Relaxed surfaces of Sc2MgO (P63/mmc)

Miller indices refer to the conventional cell with roughly a = 3.2 Å, c = 15.4 Å. A slab's termination, or an adsorbate's site, needn't be the most stable one. Unless it was free, the lattice is the bulk crystal's, which may come from another functional.

A (21-30) slab (20 Mg, 20 O and 40 Sc atoms), relaxed in r2SCAN+rVV10:
80
Lattice="8.5357 0 0 0 15.318 0 0 0 25.8122" pbc="T T F"
Mg 1.922 11.489 7.592
Sc 3.831 8.843 7.968
Sc 3.831 14.134 7.968
O 5.337 0.135 8.343
O 5.337 7.524 8.343
Sc 7.102 1.158 8.487
Sc 7.102 6.501 8.487
Mg 7.311 11.489 8.521
Sc 0.733 8.845 8.864
Sc 0.733 14.132 8.864
Mg 0.546 3.83 8.951
O 2.544 7.751 9.214
O 2.544 15.226 9.214
Mg 4.309 11.489 9.617
Sc 4.209 1.273 9.697
Sc 4.209 6.386 9.697
Mg 6.129 3.83 9.921
Sc 6.079 8.883 9.981
Sc 6.079 14.094 9.981
O 7.91 0.012 10.147
O 7.91 7.647 10.147
Sc 1.223 1.169 10.599
Sc 1.223 6.49 10.599
Mg 1.166 11.489 10.615
Mg 2.946 3.83 11.048
Sc 3.039 8.934 11.008
Sc 3.039 14.043 11.008
O 4.854 0.011 11.338
O 4.854 7.648 11.338
Sc 6.725 1.207 11.654
Sc 6.725 6.452 11.654
Mg 6.733 11.489 11.68
Sc 8.531 8.837 12.003
Sc 8.531 14.14 12.003
Mg 8.491 3.83 12.078
O 1.836 7.669 12.375
O 1.836 15.308 12.375
Sc 3.62 1.192 12.733
Sc 3.62 6.467 12.733
Mg 3.722 11.489 12.812
Mg 5.423 3.83 13
Sc 5.526 8.851 13.08
Sc 5.526 14.126 13.08
O 7.31 0.01 13.438
O 7.31 7.649 13.438
Mg 0.654 11.489 13.734
Sc 0.614 1.178 13.81
Sc 0.614 6.481 13.81
Mg 2.413 3.83 14.132
Sc 2.42 8.866 14.158
Sc 2.42 14.111 14.158
O 4.291 7.67 14.474
O 4.291 15.307 14.474
Sc 6.107 1.275 14.804
Sc 6.107 6.384 14.804
Mg 6.199 11.489 14.764
Mg 7.979 3.83 15.197
Sc 7.922 8.828 15.214
Sc 7.922 14.149 15.214
O 1.235 7.671 15.665
O 1.235 15.306 15.665
Sc 3.066 1.224 15.831
Sc 3.066 6.435 15.831
Mg 3.017 11.489 15.892
Sc 4.937 8.932 16.115
Sc 4.937 14.045 16.115
Mg 4.836 3.83 16.195
O 6.601 0.092 16.598
O 6.601 7.567 16.598
Sc 8.412 1.186 16.948
Sc 8.412 6.473 16.948
Mg 0.063 11.489 16.861
Mg 1.835 3.83 17.291
Sc 2.043 8.817 17.325
Sc 2.043 14.16 17.325
O 3.808 7.794 17.469
O 3.808 15.183 17.469
Sc 5.315 1.184 17.844
Sc 5.315 6.475 17.844
Mg 7.223 3.83 18.22
